Relaxed structures: P63/mcm Y5Si3(0001) on Cmcm CrB(111)

2 cells of Y5Si3(0001) on 7 of CrB(111), with [11-20] along [31-4]; the film is strained by −1.7% and −4.5% in the plane and +1.9% along its normal. The learned potential PET-MAD placed the film on the substrate, for up to three pairs of terminations. DFT then relaxed up to 6 Å on each side of the interface, with the rest of the substrate held and the rest of the film rigid, and the same atoms of each slab alone.

The interface (84 B, 84 Cr, 24 Si and 40 Y atoms), relaxed in r2SCAN+rVV10:
232
Lattice="-7.1791 -4.0279 0 7.1876 -12.0838 0 0 0 38.4" pbc="T T F"
B 0.508 -12.777 7.431
B 4.612 -12.777 7.431
B -0.52 -8.749 7.431
B 3.584 -8.749 7.431
B -5.651 -4.721 7.431
B -1.548 -4.721 7.431
B 2.556 -4.721 7.431
Cr -1.584 -12.232 7.745
Cr 2.52 -12.232 7.745
Cr 6.623 -12.232 7.745
Cr -2.612 -8.205 7.745
Cr 1.492 -8.205 7.745
Cr -3.64 -4.177 7.745
Cr 0.463 -4.177 7.745
B -0.538 -14.064 7.9
B 3.566 -14.064 7.9
B -1.566 -10.036 7.9
B 2.538 -10.036 7.9
B -2.594 -6.008 7.9
B 1.51 -6.008 7.9
B 0.482 -1.98 7.9
Cr 1.508 -14.725 8.029
Cr 0.48 -10.697 8.029
Cr 4.583 -10.697 8.029
Cr -4.652 -6.669 8.029
Cr -0.549 -6.669 8.029
Cr 3.555 -6.669 8.029
Cr -1.576 -2.641 8.029
B -1.523 -13.42 9.39
B 2.581 -13.42 9.39
B -2.551 -9.392 9.39
B 1.553 -9.392 9.39
B -3.579 -5.364 9.39
B 0.525 -5.364 9.39
B -0.503 -1.336 9.39
Cr 0.502 -12.788 9.586
Cr 4.605 -12.788 9.586
Cr -0.526 -8.76 9.586
Cr 3.577 -8.76 9.586
Cr -5.658 -4.732 9.586
Cr -1.554 -4.732 9.586
Cr 2.549 -4.732 9.586
Cr -1.539 -11.229 9.91
Cr 2.564 -11.229 9.91
Cr 6.668 -11.229 9.91
Cr -2.567 -7.201 9.91
Cr 1.536 -7.201 9.91
Cr -3.595 -3.173 9.91
Cr 0.508 -3.173 9.91
B 1.532 -14.637 10.106
B 0.504 -10.609 10.106
B 4.607 -10.609 10.106
B -4.628 -6.581 10.106
B -0.524 -6.581 10.106
B 3.579 -6.581 10.106
B -1.552 -2.553 10.106
B 0.511 -13.924 11.362
B -0.517 -9.896 11.362
B 3.587 -9.896 11.362
B -5.648 -5.868 11.362
B -1.545 -5.868 11.362
B 2.559 -5.868 11.362
B -2.573 -1.84 11.362
Cr -1.541 -13.316 11.521
Cr 2.563 -13.316 11.521
Cr -2.569 -9.288 11.521
Cr 1.535 -9.288 11.521
Cr -3.597 -5.26 11.521
Cr 0.507 -5.26 11.521
Cr -0.521 -1.232 11.521
Cr 0.508 -11.744 11.921
Cr 4.611 -11.744 11.921
Cr -4.624 -7.716 11.921
Cr -0.52 -7.716 11.921
Cr 3.583 -7.716 11.921
Cr -5.652 -3.688 11.921
Cr -1.548 -3.688 11.921
B -0.516 -15.166 12.081
B -1.544 -11.138 12.081
B 2.559 -11.138 12.081
B -2.572 -7.11 12.081
B 1.531 -7.11 12.081
B -3.6 -3.083 12.081
B 0.503 -3.083 12.081
B 2.564 -14.444 13.332
B -2.568 -10.416 13.332
B 1.536 -10.416 13.332
B 5.639 -10.416 13.332
B -3.596 -6.389 13.332
B 0.508 -6.389 13.332
B -0.52 -2.361 13.332
Cr 0.512 -13.839 13.491
Cr -0.516 -9.811 13.491
Cr 3.587 -9.811 13.491
Cr -5.648 -5.783 13.491
Cr -1.544 -5.783 13.491
Cr 2.559 -5.783 13.491
Cr -2.572 -1.755 13.491
Cr -1.541 -12.255 13.926
Cr 2.567 -12.259 13.919
Cr 6.671 -12.251 13.934
Cr -2.577 -8.243 13.9
Cr 1.54 -8.231 13.898
Cr -3.6 -4.201 13.904
Cr 0.502 -4.206 13.891
B -1.544 -3.597 14.05
B 0.511 -11.666 14.085
B 4.621 -11.662 14.073
B -4.62 -7.652 14.055
B -0.515 -7.65 14.057
B 3.59 -7.622 14.058
B -5.649 -3.596 14.081
B -0.508 -10.926 15.35
B 3.596 -10.94 15.321
B -1.553 -6.925 15.267
B 2.565 -6.898 15.317
B -2.559 -2.861 15.3
B 1.532 -2.896 15.277
B 0.524 -14.959 15.362
Cr 0.508 -6.3 15.447
Cr 2.577 -14.35 15.505
Cr -2.57 -10.329 15.512
Cr 1.533 -10.343 15.491
Cr 5.664 -10.335 15.498
Cr -3.597 -6.321 15.462
Cr -0.501 -2.269 15.465
Cr 3.61 -8.748 15.842
Cr -1.523 -4.724 15.845
Cr 0.534 -12.781 15.93
Cr 4.644 -12.78 15.898
Cr -0.523 -8.762 15.902
Cr -5.636 -4.727 15.896
Cr 2.579 -4.739 15.91
B 1.523 -8.134 16.009
B 0.509 -4.155 16.031
B -3.593 -4.085 16.015
B 2.563 -12.178 16.075
B 6.687 -12.181 16.127
B -1.536 -12.132 16.077
B -2.59 -8.167 16.056
Cr -1.529 -6.78 17.243
B 0.481 -7.419 17.288
B -0.495 -3.438 17.298
Cr 1.575 -2.798 17.277
B 1.571 -11.469 17.422
B 5.672 -11.49 17.447
Cr 3.641 -10.854 17.362
Cr 2.553 -6.811 17.415
B -4.541 -3.424 17.41
Cr -2.497 -2.772 17.363
Cr 0.595 -14.876 17.528
B -2.597 -11.47 17.45
Cr -0.498 -10.811 17.514
B -3.573 -7.449 17.503
Cr -3.551 -5.329 17.602
Cr -1.505 -13.272 17.715
Cr 1.563 -9.238 17.686
Cr 2.607 -13.32 17.829
Cr 0.509 -5.267 17.843
Cr -2.534 -9.262 17.852
B 3.597 -8.833 17.922
Cr -0.432 -1.28 17.898
B -1.624 -4.718 18.018
B -5.499 -4.736 18.104
B 0.57 -12.728 18.213
B 4.662 -12.747 18.156
B -0.528 -8.646 18.162
B 2.557 -4.677 18.198
Si 0.936 -7.579 19.35
Si -0.607 -3.652 19.417
Si -0.697 -12.07 19.747
Si -6.483 -4.069 19.773
Y 1.911 -10.756 19.892
Y 5.446 -10.768 19.945
Y -5.2 -6.622 19.932
Y -1.798 -6.546 19.899
Y -3.591 -3.685 19.917
Si 3.682 -12.922 20.027
Y 3.726 -7.699 20.058
Si -3.508 -8.902 20.157
Y -0.854 -9.452 20.888
Y 1.228 -13.705 21.089
Y 1.083 -5.481 21.178
Y -1.092 -1.664 21.284
Si 3.674 -6.327 22.735
Y -1.718 -12.582 22.934
Y 3.663 -11.542 22.903
Si 0.825 -11.172 22.893
Si 6.507 -11.196 22.934
Y -3.499 -7.514 22.916
Si -0.643 -7.169 22.916
Si -3.545 -2.362 22.903
Y -5.297 -4.57 22.993
Si 0.797 -3.154 22.986
Y 1.954 -8.58 23.069
Y -1.812 -4.591 23.117
Y 1.269 -13.623 24.546
Y -1.117 -9.594 24.546
Y 1.265 -5.567 24.546
Y -1.121 -1.538 24.546
Y 1.922 -10.568 26.105
Y 5.408 -10.567 26.119
Y 3.663 -7.655 26.115
Y -5.261 -6.54 26.105
Y -1.776 -6.539 26.119
Y -3.521 -3.627 26.115
Si 3.67 -12.792 26.193
Si -0.666 -12.016 26.198
Si -3.514 -8.764 26.193
Si 0.816 -7.986 26.212
Si -6.367 -3.958 26.212
Si -0.67 -3.961 26.198
Y 1.279 -13.611 27.81
Y -1.125 -9.594 27.81
Y 1.275 -5.556 27.81
Y -1.129 -1.538 27.81
Y 3.661 -11.524 29.236
Y -3.523 -7.496 29.236
Y -1.776 -12.627 29.278
Y 1.924 -8.607 29.272
Y -5.259 -4.579 29.272
Y -1.78 -4.571 29.278
Si 0.75 -11.226 29.513
Si 6.577 -11.224 29.475
Si -0.607 -7.196 29.475
Si 0.745 -3.17 29.513
Si 3.663 -6.301 29.555
Si -3.52 -2.273 29.555
Y 1.245 -13.633 31.052
Y -1.103 -9.575 31.051
Y 1.241 -5.577 31.052
Y -1.107 -1.519 31.051

The strained slab of P63/mcm Y5Si3(0001) alone (24 Si and 40 Y atoms), relaxed in r2SCAN+rVV10:
64
Lattice="-7.1791 -4.0279 0 7.1876 -12.0838 0 0 0 25.6" pbc="T T F"
Y 1.745 -10.666 7.066
Y 5.582 -10.671 7.075
Y -5.439 -6.638 7.066
Y -1.601 -6.643 7.074
Si -0.795 -12.064 7.211
Si 0.938 -8.036 7.245
Y 3.659 -7.453 7.163
Si -6.246 -4.008 7.246
Si -0.799 -4.008 7.211
Y -3.525 -3.425 7.163
Si 3.663 -12.646 7.339
Si -3.521 -8.617 7.339
Y 1.227 -13.592 8.598
Y -1.087 -9.585 8.598
Y 1.222 -5.536 8.598
Y -1.092 -1.529 8.598
Y -1.776 -12.62 10.258
Y 3.663 -11.526 10.251
Si 0.804 -11.189 10.331
Si 6.515 -11.192 10.312
Y 1.911 -8.589 10.259
Y -3.52 -7.498 10.25
Si -0.668 -7.164 10.312
Si 3.653 -6.362 10.292
Y -5.273 -4.561 10.259
Y -1.781 -4.565 10.258
Si 0.799 -3.133 10.33
Si -3.53 -2.334 10.292
Y 1.26 -13.615 11.934
Y -1.126 -9.586 11.935
Y 1.256 -5.559 11.934
Y -1.13 -1.53 11.935
Y 1.913 -10.56 13.494
Y 5.399 -10.559 13.508
Y 3.653 -7.647 13.503
Y -5.27 -6.532 13.494
Y -1.785 -6.53 13.508
Y -3.53 -3.619 13.503
Si 3.66 -12.784 13.581
Si -0.675 -12.008 13.586
Si -3.523 -8.756 13.581
Si 0.807 -7.978 13.601
Si -0.679 -3.952 13.586
Si -6.376 -3.95 13.601
Y 1.27 -13.603 15.198
Y -1.134 -9.586 15.198
Y 1.266 -5.547 15.198
Y -1.138 -1.53 15.198
Y 3.652 -11.516 16.625
Y -3.532 -7.488 16.625
Y -1.785 -12.619 16.666
Y 1.915 -8.598 16.66
Y -5.268 -4.571 16.66
Y -1.789 -4.563 16.666
Si 0.74 -11.218 16.902
Si 6.568 -11.216 16.864
Si -0.616 -7.188 16.864
Si 3.654 -6.293 16.943
Si 0.736 -3.162 16.902
Si -3.529 -2.265 16.943
Y 1.236 -13.625 18.44
Y -1.112 -9.567 18.439
Y 1.232 -5.569 18.44
Y -1.116 -1.511 18.439

The interface (84 B, 84 Cr, 24 Si and 40 Y atoms), relaxed in r2SCAN+rVV10:
232
Lattice="-7.1791 -4.0279 0 7.1876 -12.0838 0 0 0 38.4" pbc="T T F"
B 0.508 -12.777 7.298
B 4.612 -12.777 7.298
B -0.52 -8.749 7.298
B 3.584 -8.749 7.298
B -5.651 -4.721 7.298
B -1.548 -4.721 7.298
B 2.556 -4.721 7.298
Cr -1.584 -12.232 7.611
Cr 2.52 -12.232 7.611
Cr 6.623 -12.232 7.611
Cr -2.612 -8.205 7.611
Cr 1.492 -8.205 7.611
Cr -3.64 -4.177 7.611
Cr 0.463 -4.177 7.611
B -0.538 -14.064 7.766
B 3.566 -14.064 7.766
B -1.566 -10.036 7.766
B 2.538 -10.036 7.766
B -2.594 -6.008 7.766
B 1.51 -6.008 7.766
B 0.482 -1.98 7.766
Cr 1.508 -14.725 7.895
Cr 0.48 -10.697 7.895
Cr 4.583 -10.697 7.895
Cr -4.652 -6.669 7.895
Cr -0.549 -6.669 7.895
Cr 3.555 -6.669 7.895
Cr -1.576 -2.641 7.895
B -1.523 -13.42 9.256
B 2.581 -13.42 9.256
B -2.551 -9.392 9.256
B 1.553 -9.392 9.256
B -3.579 -5.364 9.256
B 0.525 -5.364 9.256
B -0.503 -1.336 9.256
Cr 0.502 -12.788 9.452
Cr 4.605 -12.788 9.452
Cr -0.526 -8.76 9.452
Cr 3.577 -8.76 9.452
Cr -5.658 -4.732 9.452
Cr -1.554 -4.732 9.452
Cr 2.549 -4.732 9.452
Cr -1.539 -11.229 9.776
Cr 2.564 -11.229 9.776
Cr 6.668 -11.229 9.776
Cr -2.567 -7.201 9.776
Cr 1.536 -7.201 9.776
Cr -3.595 -3.173 9.776
Cr 0.508 -3.173 9.776
B 1.532 -14.637 9.973
B 0.504 -10.609 9.973
B 4.607 -10.609 9.973
B -4.628 -6.581 9.973
B -0.524 -6.581 9.973
B 3.579 -6.581 9.973
B -1.552 -2.553 9.973
B 0.511 -13.924 11.229
B -0.517 -9.896 11.229
B 3.587 -9.896 11.229
B -5.648 -5.868 11.229
B -1.545 -5.868 11.229
B 2.559 -5.868 11.229
B -2.573 -1.84 11.229
Cr -1.541 -13.316 11.387
Cr 2.563 -13.316 11.387
Cr -2.569 -9.288 11.387
Cr 1.535 -9.288 11.387
Cr -3.597 -5.26 11.387
Cr 0.507 -5.26 11.387
Cr -0.521 -1.232 11.387
Cr 0.508 -11.744 11.788
Cr 4.611 -11.744 11.788
Cr -4.624 -7.716 11.788
Cr -0.52 -7.716 11.788
Cr 3.583 -7.716 11.788
Cr -5.652 -3.688 11.788
Cr -1.548 -3.688 11.788
B -0.516 -15.166 11.947
B -1.544 -11.138 11.947
B 2.559 -11.138 11.947
B -2.572 -7.11 11.947
B 1.531 -7.11 11.947
B -3.6 -3.083 11.947
B 0.503 -3.083 11.947
B 2.564 -14.444 13.198
B -2.568 -10.416 13.198
B 1.536 -10.416 13.198
B 5.639 -10.416 13.198
B -3.596 -6.389 13.198
B 0.508 -6.389 13.198
B -0.52 -2.361 13.198
Cr 0.512 -13.839 13.358
Cr -0.516 -9.811 13.358
Cr 3.587 -9.811 13.358
Cr -5.648 -5.783 13.358
Cr -1.544 -5.783 13.358
Cr 2.559 -5.783 13.358
Cr -2.572 -1.755 13.358
Cr -1.548 -12.263 13.765
Cr 2.557 -12.265 13.78
Cr 6.661 -12.262 13.791
Cr -2.569 -8.224 13.787
Cr 1.525 -8.226 13.773
Cr -3.604 -4.207 13.79
Cr 0.504 -4.203 13.775
B 0.507 -11.667 13.922
B 4.611 -11.659 13.927
B -4.613 -7.634 13.931
B -0.519 -7.628 13.94
B 3.579 -7.632 13.926
B -5.651 -3.6 13.938
B -1.545 -3.611 13.931
B 0.515 -14.965 15.209
B -0.516 -10.944 15.166
B 3.585 -10.942 15.186
B -1.525 -6.9 15.215
B 2.568 -6.901 15.187
B -2.572 -2.896 15.169
B 1.543 -2.882 15.165
Cr -2.562 -10.329 15.34
Cr 1.535 -10.335 15.336
Cr 2.566 -14.37 15.387
Cr 5.634 -10.341 15.37
Cr -3.567 -6.295 15.376
Cr 0.52 -6.291 15.38
Cr -0.503 -2.27 15.357
Cr 0.531 -12.796 15.72
Cr 4.622 -12.793 15.734
Cr -0.493 -8.757 15.744
Cr 3.605 -8.764 15.711
Cr 2.587 -4.721 15.738
Cr -5.62 -4.728 15.755
Cr -1.529 -4.735 15.754
B -1.549 -12.194 15.89
B 2.556 -12.192 15.919
B 6.651 -12.167 15.932
B -2.567 -8.122 15.935
B 1.528 -8.127 15.9
B 0.493 -4.121 15.913
B -3.616 -4.134 15.961
B -2.56 -11.553 17.227
B 1.541 -11.528 17.249
Cr -0.491 -10.863 17.211
Cr -2.503 -2.806 17.156
Cr 1.6 -2.814 17.157
Cr 0.526 -14.886 17.285
Cr 3.604 -10.85 17.251
Cr -1.466 -6.836 17.312
Cr 2.608 -6.83 17.258
B 5.645 -11.504 17.373
B -3.549 -7.475 17.433
B 0.54 -7.501 17.363
B -0.462 -3.432 17.443
Cr -2.525 -9.349 17.526
Cr 1.577 -9.326 17.5
B -4.589 -3.421 17.477
Cr -1.509 -13.358 17.599
Cr 0.561 -5.304 17.591
Cr -0.5 -1.248 17.602
Cr 2.576 -13.327 17.666
Cr -3.546 -5.28 17.728
B 0.493 -12.772 17.924
B 4.609 -12.805 17.894
B -5.664 -4.758 17.91
B -0.486 -8.809 18.044
B 3.566 -8.776 17.974
B 2.607 -4.768 17.992
B -1.498 -4.723 17.973
Y -2.294 -11.15 19.669
Y 1.323 -10.877 19.668
Y 1.212 -2.899 19.694
Y -2.578 -2.683 19.713
Y 1.349 -7.457 19.936
Y 4.79 -11.314 19.999
Y -2.545 -7.751 20.003
Y -5.931 -3.466 20.139
Si -3.565 -5.119 20.909
Si 2.373 -13.064 21.158
Si 2.128 -5.04 21.466
Si -0.546 -9.633 21.582
Si 3.862 -9.023 21.557
Si -0.618 -1.643 21.588
Y -0.708 -4.847 21.853
Y -0.483 -12.81 21.989
Y -5.119 -6.542 22.915
Y -3.263 -2.552 22.932
Y 2.056 -10.622 22.963
Y -3.163 -10.53 22.967
Y -0.561 -8.518 24.423
Y -0.589 -0.449 24.355
Si -0.593 -3.341 24.55
Si -0.564 -11.419 24.679
Si 3.746 -12.246 24.83
Y 4.823 -9.614 24.813
Si -3.426 -8.182 24.847
Si 2.283 -8.192 24.829
Y 1.192 -5.572 24.788
Si -4.898 -4.186 24.803
Y 1.186 -13.653 24.935
Y -2.322 -5.589 24.956
Y -2.974 -10.608 26.376
Y 1.822 -10.607 26.377
Y -5.361 -6.579 26.377
Y -2.979 -2.552 26.376
Si 2.266 -13.035 27.983
Y -0.575 -12.679 27.978
Y 4.851 -11.594 27.969
Si -0.575 -9.774 27.996
Si 3.765 -9.007 27.987
Y -2.333 -7.566 27.969
Y 1.176 -7.563 27.969
Si -3.418 -4.979 27.987
Si 2.262 -4.979 27.983
Y -0.579 -4.623 27.978
Y -6.007 -3.535 27.969
Si -0.579 -1.718 27.996
Y -2.993 -10.615 29.663
Y 1.837 -10.611 29.662
Y -5.346 -6.583 29.662
Y -2.998 -2.559 29.663
Si -0.577 -11.568 30.944
Si -0.582 -3.512 30.944
Si 3.878 -12.149 31.001
Si -3.305 -8.121 31.001
Si 2.145 -8.12 31.009
Si -5.039 -4.092 31.009
Y 1.33 -13.555 31.142
Y 4.698 -9.53 31.134
Y -0.58 -8.689 31.073
Y -2.485 -5.502 31.134
Y 1.325 -5.499 31.142
Y -0.584 -0.633 31.073

The strained slab of P63/mcm Y5Si3(0001) alone (24 Si and 40 Y atoms), relaxed in r2SCAN+rVV10:
64
Lattice="-7.1791 -4.0279 0 7.1876 -12.0838 0 0 0 25.6" pbc="T T F"
Y -3.027 -10.565 7.111
Y 1.874 -10.64 7.113
Y -5.305 -6.605 7.113
Y -3.038 -2.511 7.114
Si -0.584 -9.835 8.506
Si -0.589 -1.78 8.502
Si 3.715 -8.992 8.592
Si -3.467 -4.965 8.6
Si 2.299 -13.022 8.664
Si 2.297 -4.964 8.655
Y -0.582 -12.664 8.989
Y 4.825 -11.614 8.982
Y -2.357 -7.586 8.985
Y 1.194 -7.59 8.985
Y -0.586 -4.609 8.986
Y -5.99 -3.565 8.987
Y -2.96 -10.635 10.359
Y 1.788 -10.613 10.359
Y -5.399 -6.589 10.359
Y -2.96 -2.577 10.36
Si 3.747 -12.219 11.982
Si -0.582 -11.44 12.012
Si -3.436 -8.192 11.982
Si 2.261 -8.185 11.996
Si -4.922 -4.158 11.993
Si -0.586 -3.384 12.015
Y 1.163 -13.655 12.091
Y 4.848 -9.628 12.11
Y -0.586 -8.529 12.123
Y -2.336 -5.6 12.108
Y 1.158 -5.6 12.094
Y -0.59 -0.472 12.124
Y -2.98 -10.611 13.67
Y 1.817 -10.609 13.671
Y -5.366 -6.581 13.671
Y -2.984 -2.555 13.67
Si 2.261 -13.038 15.278
Y -0.58 -12.682 15.273
Y 4.845 -11.596 15.264
Si -0.58 -9.776 15.29
Si 3.76 -9.009 15.281
Y -2.338 -7.568 15.264
Y 1.171 -7.566 15.263
Si -3.423 -4.981 15.281
Si 2.257 -4.982 15.278
Y -0.585 -4.626 15.273
Y -6.012 -3.538 15.263
Si -0.585 -1.72 15.29
Y -2.999 -10.618 16.957
Y 1.831 -10.613 16.957
Y -5.352 -6.585 16.957
Y -3.003 -2.562 16.957
Si -0.583 -11.57 18.239
Si -0.587 -3.514 18.239
Si 3.873 -12.151 18.295
Si -3.31 -8.123 18.295
Si 2.139 -8.122 18.303
Si -5.044 -4.094 18.303
Y 1.324 -13.558 18.436
Y 4.693 -9.532 18.429
Y -0.585 -8.691 18.368
Y -2.491 -5.504 18.429
Y 1.32 -5.502 18.436
Y -0.59 -0.635 18.368

The interface (84 B, 84 Cr, 24 Si and 40 Y atoms), relaxed in r2SCAN+rVV10:
232
Lattice="-7.1791 -4.0279 0 7.1876 -12.0838 0 0 0 38.4" pbc="T T F"
B 0.508 -12.777 6.708
B 4.612 -12.777 6.708
B -0.52 -8.749 6.708
B 3.584 -8.749 6.708
B -5.651 -4.721 6.708
B -1.548 -4.721 6.708
B 2.556 -4.721 6.708
Cr -1.584 -12.232 7.022
Cr 2.52 -12.232 7.022
Cr 6.623 -12.232 7.022
Cr -2.612 -8.205 7.022
Cr 1.492 -8.205 7.022
Cr -3.64 -4.177 7.022
Cr 0.463 -4.177 7.022
B -0.538 -14.064 7.176
B 3.566 -14.064 7.176
B -1.566 -10.036 7.176
B 2.538 -10.036 7.176
B -2.594 -6.008 7.176
B 1.51 -6.008 7.176
B 0.482 -1.98 7.176
Cr 1.508 -14.725 7.305
Cr 0.48 -10.697 7.305
Cr 4.583 -10.697 7.305
Cr -4.652 -6.669 7.305
Cr -0.549 -6.669 7.305
Cr 3.555 -6.669 7.305
Cr -1.576 -2.641 7.305
B -1.523 -13.42 8.666
B 2.581 -13.42 8.666
B -2.551 -9.392 8.666
B 1.553 -9.392 8.666
B -3.579 -5.364 8.666
B 0.525 -5.364 8.666
B -0.503 -1.336 8.666
Cr 0.502 -12.788 8.863
Cr 4.605 -12.788 8.863
Cr -0.526 -8.76 8.863
Cr 3.577 -8.76 8.863
Cr -5.658 -4.732 8.863
Cr -1.554 -4.732 8.863
Cr 2.549 -4.732 8.863
Cr -1.539 -11.229 9.186
Cr 2.564 -11.229 9.186
Cr 6.668 -11.229 9.186
Cr -2.567 -7.201 9.186
Cr 1.536 -7.201 9.186
Cr -3.595 -3.173 9.186
Cr 0.508 -3.173 9.186
B 1.532 -14.637 9.383
B 0.504 -10.609 9.383
B 4.607 -10.609 9.383
B -4.628 -6.581 9.383
B -0.524 -6.581 9.383
B 3.579 -6.581 9.383
B -1.552 -2.553 9.383
B 0.511 -13.924 10.639
B -0.517 -9.896 10.639
B 3.587 -9.896 10.639
B -5.648 -5.868 10.639
B -1.545 -5.868 10.639
B 2.559 -5.868 10.639
B -2.573 -1.84 10.639
Cr -1.541 -13.316 10.797
Cr 2.563 -13.316 10.797
Cr -2.569 -9.288 10.797
Cr 1.535 -9.288 10.797
Cr -3.597 -5.26 10.797
Cr 0.507 -5.26 10.797
Cr -0.521 -1.232 10.797
Cr 0.508 -11.744 11.198
Cr 4.611 -11.744 11.198
Cr -4.624 -7.716 11.198
Cr -0.52 -7.716 11.198
Cr 3.583 -7.716 11.198
Cr -5.652 -3.688 11.198
Cr -1.548 -3.688 11.198
B -0.516 -15.166 11.357
B -1.544 -11.138 11.357
B 2.559 -11.138 11.357
B -2.572 -7.11 11.357
B 1.531 -7.11 11.357
B -3.6 -3.083 11.357
B 0.503 -3.083 11.357
B 2.564 -14.444 12.608
B -2.568 -10.416 12.608
B 1.536 -10.416 12.608
B 5.639 -10.416 12.608
B -3.596 -6.389 12.608
B 0.508 -6.389 12.608
B -0.52 -2.361 12.608
Cr 0.512 -13.839 12.768
Cr -0.516 -9.811 12.768
Cr 3.587 -9.811 12.768
Cr -5.648 -5.783 12.768
Cr -1.544 -5.783 12.768
Cr 2.559 -5.783 12.768
Cr -2.572 -1.755 12.768
Cr -1.546 -12.26 13.175
Cr 2.563 -12.259 13.201
Cr 6.665 -12.255 13.181
Cr -2.577 -8.234 13.196
Cr 1.529 -8.228 13.199
Cr -3.602 -4.2 13.192
Cr 0.504 -4.205 13.179
B 0.516 -11.664 13.331
B 4.613 -11.659 13.347
B -4.622 -7.639 13.339
B -0.525 -7.633 13.343
B 3.578 -7.62 13.344
B -5.642 -3.604 13.342
B -1.551 -3.604 13.337
B 0.534 -14.963 14.589
B -0.521 -10.943 14.556
B 3.588 -10.933 14.608
B -1.551 -6.923 14.606
B 2.563 -6.902 14.63
B -2.564 -2.874 14.604
B 1.538 -2.889 14.583
Cr 2.586 -14.353 14.793
Cr -2.582 -10.335 14.781
Cr 1.545 -10.336 14.776
Cr 5.658 -10.321 14.767
Cr -3.598 -6.321 14.778
Cr 0.505 -6.314 14.789
Cr -0.517 -2.273 14.758
Cr 0.56 -12.788 15.136
Cr 3.598 -8.752 15.13
Cr -5.628 -4.735 15.144
Cr -1.536 -4.734 15.128
Cr 2.593 -4.745 15.148
Cr 4.628 -12.778 15.154
Cr -0.508 -8.773 15.16
B -1.565 -12.179 15.294
B 6.668 -12.157 15.304
B 1.522 -8.136 15.336
B -3.601 -4.092 15.329
B 0.506 -4.13 15.299
B 2.568 -12.172 15.383
B -2.575 -8.174 15.375
Cr -0.476 -10.896 16.539
Cr 0.593 -14.889 16.641
B -0.513 -3.491 16.611
Cr 1.591 -2.82 16.636
B 5.697 -11.432 16.688
Cr 3.63 -10.821 16.691
Cr -1.511 -6.822 16.668
Cr -2.518 -2.793 16.727
B -2.532 -11.463 16.808
B 1.568 -11.514 16.808
B -3.564 -7.511 16.806
B 0.517 -7.484 16.756
Cr 2.577 -6.835 16.757
B -4.587 -3.482 16.789
Cr -3.566 -5.364 16.899
Cr -0.513 -1.246 16.945
Cr -1.493 -13.311 16.979
Cr 1.58 -9.3 16.995
Cr 0.528 -5.308 16.988
Cr 2.646 -13.357 17.142
Cr -2.534 -9.302 17.213
B 3.609 -8.764 17.232
B 0.541 -12.847 17.349
B 4.657 -12.64 17.307
B -0.484 -8.807 17.314
B -1.563 -4.739 17.346
B 2.519 -4.713 17.337
B -5.653 -4.764 17.381
Y 0.082 -10.862 19.016
Y -0.083 -3.01 18.971
Si -2.575 -1.548 19.06
Y 6.659 -11.322 19.155
Y 0.081 -7.388 19.396
Y -3.636 -4.183 19.353
Y 3.935 -7.944 19.551
Si -2.189 -9.163 19.881
Y 2.25 -4.698 20.042
Y 2.163 -12.813 20.711
Si -0.71 -13.016 20.801
Si 1.913 -9.688 20.819
Si -0.7 -5.007 20.843
Si -5.411 -5.962 21.001
Y -2.674 -6.691 21.878
Y -1.134 -2.311 21.864
Y 4.41 -10.527 22.036
Y -0.739 -10.402 22.027
Si 1.836 -3.205 23.164
Y -5.364 -4.376 23.406
Y 1.842 -8.45 23.52
Si 1.846 -11.323 23.565
Y 0.08 -13.558 23.731
Y 0.054 -5.454 23.668
Si 6.112 -12.157 23.821
Y -3.624 -9.518 23.811
Si 4.681 -8.095 23.79
Si -2.504 -4.109 23.777
Si -1.033 -8.103 23.865
Y 3.55 -13.582 24.012
Y -0.586 -10.536 25.345
Y 4.211 -10.535 25.346
Y -2.972 -6.507 25.346
Y -0.59 -2.481 25.345
Y 0.07 -15.538 26.907
Y 1.813 -12.621 26.931
Y 0.065 -7.482 26.907
Y 3.547 -7.488 26.915
Y 1.808 -4.565 26.931
Y -3.636 -3.46 26.915
Si 4.669 -12.985 26.969
Si -1.017 -12.937 26.993
Si 1.787 -9.704 26.989
Si -2.514 -8.957 26.969
Si -5.396 -5.676 26.989
Si -1.022 -4.881 26.993
Y 4.22 -10.544 28.491
Y -2.963 -6.516 28.491
Y -0.605 -10.523 28.693
Y -0.609 -2.467 28.693
Y 3.604 -13.616 30.041
Y 0.046 -13.506 30.044
Y -3.58 -9.588 30.041
Y 1.738 -8.482 29.992
Y 0.042 -5.45 30.044
Y -5.446 -4.454 29.992
Si 6.067 -12.046 30.233
Si 1.926 -11.351 30.162
Si 4.59 -8.211 30.176
Si -1.116 -8.019 30.233
Si -2.593 -4.183 30.176
Si 1.921 -3.295 30.162
Y 4.17 -10.53 31.695
Y -3.013 -6.502 31.695
